Relaxed point defects in Al17O21N3 (P1)

Each is one defect in a periodic cell, named by the atoms that it adds and removes. Nearby atoms may have rearranged, and its site needn't be the most stable one. Unless it was free, the lattice is the bulk crystal's, which may come from another functional.

One interstitial H atom (Al34HN6O42, charge +1), loosely relaxed in r2SCAN:
83
Lattice="2.8381 -3.8657 -8.3717 5.5998 -7.9232 0.0009 -5.7124 -7.9225 -0.0019" pbc="T T T"
O 2.784 -17.751 -8.364
Al 2.787 -11.774 -8.37
O 2.862 -9.816 -8.36
O 2.875 -5.838 -8.263
O -0.013 -13.673 -8.222
O 2.813 -13.737 -8.247
O 5.614 -13.641 -8.208
Al -1.409 -13.876 -7.007
Al 4.252 -13.869 -6.993
Al 1.359 -13.824 -6.972
Al -0.026 -10.869 -6.963
Al 5.631 -10.885 -6.975
Al 1.404 -5.947 -7.019
Al 2.809 -16.701 -6.886
O 1.366 -15.671 -6.914
O -1.557 -11.89 -6.93
O 1.506 -11.873 -6.93
O 4.087 -11.876 -6.929
O 7.168 -11.884 -6.943
Al 2.863 -8.772 -6.886
O 1.434 -7.76 -6.853
O 4.223 -15.682 -6.787
O 4.293 -7.761 -6.803
O -0.044 -13.832 -5.65
O 0.011 -5.917 -5.651
Al -0.001 -15.81 -5.616
O 2.812 -13.735 -5.646
Al 0.062 -7.889 -5.606
O 2.878 -5.815 -5.646
Al 2.775 -11.851 -5.487
O -2.791 -9.92 -5.474
O 2.863 -9.911 -5.473
O -0.063 -9.822 -5.492
O 5.602 -9.812 -5.517
Al 2.825 -3.941 -5.505
N 1.236 -15.877 -4.154
O 4.159 -11.767 -4.187
Al -4.27 -9.852 -4.152
O -1.364 -7.948 -4.159
O 4.298 -7.949 -4.169
Al 2.781 -6.917 -4.154
N 1.531 -3.823 -4.177
Al 2.725 -14.833 -4.144
Al 0.022 -12.799 -4.122
O -1.511 -11.773 -4.115
N 1.492 -11.75 -4.141
Al 1.4 -9.857 -4.136
Al 4.223 -9.858 -4.143
Al -1.436 -9.847 -4.134
N 1.294 -7.965 -4.133
Al 0.065 -4.879 -4.131
O 5.606 -9.836 -2.852
Al -0.063 -15.781 -2.772
O -2.819 -9.931 -2.798
O 2.84 -9.927 -2.801
O -0.06 -9.835 -2.834
Al -0.009 -7.832 -2.763
Al 2.729 -11.834 -2.669
O 0.03 -5.935 -2.654
Al 2.717 -3.913 -2.735
O -0.081 -13.835 -2.625
O 2.755 -13.762 -2.648
O 2.85 -5.816 -2.646
O -1.426 -4.047 -1.5
O 1.355 -11.941 -1.41
Al 0.008 -10.862 -1.38
N 4.367 -7.859 -1.384
N -1.293 -7.809 -1.377
O 1.439 -4.009 -1.415
Al -0.016 -3.011 -1.405
Al 1.382 -13.769 -1.26
O -1.542 -11.9 -1.322
Al -2.794 -8.808 -1.339
Al 2.854 -8.836 -1.336
O -4.338 -7.825 -1.326
O 1.326 -7.823 -1.318
Al 4.191 -6.011 -1.297
Al -1.467 -5.903 -1.283
Al 1.43 -5.846 -1.273
H -2.026 -11.687 -0.474
O 2.813 -6.025 -0.052
O -2.863 -6.027 -0.034
Al 0.008 -0.023 -0.003

One interstitial H atom (Al85HN15O105, charge -1), relaxed in r2SCAN:
206
Lattice="-8.4942 3.866 8.3703 -8.4179 4.0578 -8.374 -11.3685 -7.9222 -0.0033" pbc="T T T"
O -11.241 2.223 -8.2
Al -16.937 -2.967 -6.982
Al -12.617 1.979 -6.999
Al -9.855 1.988 -7.013
O -18.484 -3.962 -6.937
Al -14.04 -0.856 -6.883
O -15.469 0.144 -6.874
O -9.697 3.968 -6.929
O -12.622 0.166 -6.789
O -14.031 2.105 -5.653
Al -16.849 0.029 -5.609
Al -11.196 0.037 -5.605
O -11.242 2.015 -5.646
O -8.388 2.113 -5.646
O -19.699 -2.011 -5.48
O -14.037 -1.996 -5.47
O -16.938 -1.925 -5.517
Al -8.434 3.987 -5.489
O -18.401 -3.858 -4.19
O -12.739 -3.847 -4.188
O -18.239 -0.155 -4.17
O -12.617 -0.025 -4.167
O -12.707 4.081 -4.191
Al -16.883 -4.875 -4.122
N -15.403 -3.834 -4.14
Al -18.321 -1.97 -4.141
Al -23.999 -1.932 -4.144
Al -21.146 -1.908 -4.13
Al -15.512 -1.939 -4.129
Al -12.684 -1.933 -4.138
Al -9.86 -1.934 -4.13
N -21.21 -0.001 -4.137
N -15.609 -0.044 -4.136
N -9.963 -0.04 -4.137
Al -14.137 1.021 -4.146
Al -8.482 1.016 -4.148
Al -19.643 1.098 -4.14
H -18.309 2.017 -4.116
Al -16.977 2.956 -4.112
Al -11.185 3.062 -4.121
N -15.425 4.059 -4.135
N -9.705 4.106 -4.137
O -19.717 -2.013 -2.792
O -14.058 -2.002 -2.798
O -8.414 -1.993 -2.806
O -22.614 -1.898 -2.849
O -16.944 -1.938 -2.83
O -11.311 -1.908 -2.845
Al -22.543 0.096 -2.768
Al -16.918 0.077 -2.758
Al -11.27 0.085 -2.764
Al -5.615 0.083 -2.759
O -14.02 5.92 -2.807
Al -19.852 -3.903 -2.654
Al -14.189 -3.908 -2.655
O -11.232 1.986 -2.66
O -5.577 1.983 -2.651
O -8.438 2.088 -2.651
Al -14.163 4.009 -2.665
O -14.148 -5.842 -2.649
O -14.077 2.088 -2.648
O -16.803 1.967 -2.539
O -19.826 2.106 -2.544
O -12.738 -4.051 -1.503
O -18.397 -4.048 -1.496
O -18.336 3.885 -1.503
O -12.687 3.887 -1.508
O -15.546 -4.019 -1.401
O -9.899 -4.018 -1.413
Al -16.981 -3.017 -1.387
Al -11.329 -3.011 -1.406
N -23.862 0.107 -1.389
N -18.212 0.109 -1.376
N -12.557 0.118 -1.386
N -6.901 0.118 -1.38
O -15.479 3.932 -1.374
O -9.844 3.913 -1.404
Al -16.924 4.915 -1.409
Al -11.276 4.92 -1.406
Al -12.775 -5.907 -1.283
Al -15.532 -5.844 -1.266
Al -25.364 -0.894 -1.347
Al -19.711 -0.89 -1.341
Al -14.05 -0.895 -1.33
Al -8.404 -0.88 -1.347
O -21.251 0.092 -1.303
O -15.585 0.071 -1.295
O -9.941 0.11 -1.329
O -4.288 0.103 -1.314
Al -18.377 2.019 -1.28
Al -12.72 2.025 -1.296
Al -7.066 2.02 -1.283
Al -9.823 2.084 -1.269
Al -21.131 2.105 -1.237
Al -15.474 2.089 -1.248
O -25.427 1.883 -0.051
O -14.174 -6.039 -0.038
O -11.294 -5.957 0.015
Al -22.623 -0.004 -0.011
Al -16.965 -0.001 -0.002
Al -11.318 0.004 -0.008
Al -5.663 0.005 0.004
Al -0.002 -0.001 0.001
O -19.767 1.896 -0.002
O -14.112 1.9 -0.037
O -8.462 1.891 -0.039
O -22.552 1.962 0.017
O -16.895 1.957 0.049
O -11.241 1.978 0.003
O -5.584 1.972 0.017
O -22.6 -1.965 0.108
O -16.942 -1.969 0.119
O -11.286 -1.954 0.075
O -5.637 -1.955 0.111
O -8.482 -1.849 0.126
O -16.892 5.963 0.11
O -19.784 -1.84 0.165
O -14.127 -1.849 0.166
O -14.075 6.091 0.165
Al -12.738 -2.075 1.348
Al -7.097 -2.091 1.331
Al -21.159 -2.083 1.362
Al -18.398 -2.072 1.359
Al -15.5 -2.089 1.372
Al -9.85 -2.084 1.353
O -23.892 -0.095 1.436
O -21.319 -0.1 1.444
O -18.24 -0.098 1.448
O -15.663 -0.097 1.448
O -12.596 -0.058 1.422
O -10.009 -0.08 1.426
O -6.933 -0.082 1.43
O -4.358 -0.09 1.445
Al -19.775 0.897 1.416
Al -14.128 0.914 1.401
Al -8.47 0.909 1.408
Al -2.818 0.91 1.414
Al -15.452 5.843 1.362
Al -12.69 5.855 1.356
Al -16.941 -4.911 1.494
Al -11.293 -4.909 1.497
O -18.367 -3.889 1.513
O -12.727 -3.904 1.491
Al -16.891 3.018 1.495
Al -11.238 3.025 1.474
O -18.315 4.039 1.52
O -12.665 4.041 1.511
O -15.518 -3.898 1.593
O -9.871 -3.899 1.582
O -15.47 4.036 1.587
O -9.809 4.034 1.581
O -8.421 -2.063 2.625
O -11.349 -1.924 2.613
O -19.791 -2.048 2.721
O -16.935 -1.951 2.731
O -14.145 -2.045 2.72
O -22.59 -1.949 2.722
O -14.082 5.881 2.72
Al -19.739 -4.022 2.76
Al -14.058 -4.009 2.777
Al -14.035 3.905 2.763
O -14.197 -5.944 2.874
Al -22.626 -0.073 2.88
Al -16.972 -0.075 2.884
Al -11.326 -0.061 2.874
Al -5.707 -0.087 2.896
O -16.889 1.876 2.906
O -11.259 1.907 2.889
O -5.585 1.866 2.908
O -19.802 1.969 2.874
O -14.16 1.978 2.867
O -8.497 1.991 2.859
N -18.51 -4.105 4.233
O -15.495 -4.083 4.209
Al -17.021 -3.057 4.224
N -18.251 0.041 4.23
O -15.585 0.023 4.188
N -12.605 0.045 4.231
O -9.96 0.14 4.177
Al -15.527 1.934 4.23
Al -12.703 1.937 4.24
Al -7.068 1.906 4.242
Al -9.889 1.963 4.23
O -15.462 3.846 4.207
N -12.81 3.834 4.234
O -9.802 3.853 4.208
Al -11.321 4.879 4.225
Al -19.723 -1.011 4.252
Al -14.067 -1.015 4.252
O -14.161 1.965 5.529
O -8.502 1.978 5.539
Al -19.813 -3.98 5.611
O -11.275 1.894 5.582
O -19.783 -2.08 5.717
O -14.146 -2.067 5.729
O -16.989 -1.975 5.716
Al -17.029 -0.039 5.713
Al -11.381 -0.034 5.719
O -15.589 -0.176 6.875
O -12.748 -0.116 6.988
Al -14.183 0.867 6.974
Al -11.242 2.981 7.045
N -9.738 3.98 6.997
O -18.488 -3.961 7.052
Al -18.371 -1.978 7.101
Al -15.612 -2.043 7.074

One interstitial He atom (Al34HeN6O42), relaxed in r2SCAN with the lattice free:
83
Lattice="-2.84 3.8773 8.3954 -5.606 7.9308 0.0057 -11.3996 -0.1763 16.7807" pbc="T T T"
O -5.553 6.003 2.748
O -2.828 1.982 2.874
Al -4.206 1.946 4.243
O -4.139 3.852 4.22
Al -5.656 4.891 4.242
N -6.875 7.988 4.254
O -2.831 1.973 5.545
O -5.614 5.969 5.741
Al -5.657 7.908 5.74
O -9.839 7.749 6.839
N -4.07 3.998 7.015
O -7.016 7.8 6.992
Al -8.449 8.803 6.995
Al -5.572 3 7.063
O -7.115 3.984 7.081
Al -6.998 5.969 7.128
Al -8.493 3.886 8.392
O -5.637 5.774 8.358
O -8.423 5.863 8.411
He -11.242 7.88 8.438
O -8.413 9.85 8.516
O -5.647 2.1 8.594
Al -7.031 1.819 9.786
O -7.195 3.803 9.843
Al -5.643 4.793 9.801
Al -9.86 9.764 9.789
O -4.095 3.809 9.851
Al -8.396 6.909 9.892
O -9.801 7.947 9.981
O -6.974 7.925 9.983
O -8.463 1.947 11.126
O -11.261 9.78 11.146
Al -11.21 7.803 11.196
Al -8.503 3.826 11.276
O -8.406 5.771 11.307
O -11.329 5.867 11.263
Al -8.551 0.831 12.616
N -9.775 3.936 12.62
O -7.108 3.916 12.581
Al -12.706 5.825 12.638
O -12.636 7.731 12.626
Al -9.877 5.823 12.65
N -9.979 7.714 12.662
Al -11.195 10.822 12.675
O -11.335 5.845 13.938
O -8.427 5.759 13.991
Al -11.28 7.832 14.03
O -8.51 1.907 14.113
Al -8.552 3.843 14.096
O -11.247 9.735 14.131
O -12.772 3.709 15.286
O -9.948 3.725 15.316
Al -11.363 4.746 15.382
N -12.567 7.865 15.406
Al -9.903 1.898 15.489
Al -14.075 6.872 15.452
O -15.624 7.85 15.457
Al -12.736 9.765 15.478
O -14.144 9.607 16.724
O -11.311 1.806 16.794
Al -16.994 7.763 16.784
O -11.302 5.793 16.901
O -14.152 5.923 16.954
Al -12.766 5.69 18.148
Al -15.526 5.681 18.159
O -15.688 7.67 18.23
O -12.608 7.676 18.229
Al -14.147 8.67 18.194
Al -11.308 2.853 18.276
O -12.735 3.871 18.303
O -9.904 3.885 18.423
O -14.156 5.719 19.514
Al -14.106 3.738 19.554
Al -16.996 7.701 19.683
O -16.908 9.645 19.7
N -12.879 3.661 21.026
Al -14.09 6.762 21.046
O -15.603 7.795 20.984
Al -18.38 9.701 21.042
Al -14.188 3.781 22.405
O -16.929 9.641 22.378
O -14.157 5.681 22.506
Al -15.641 5.726 23.885
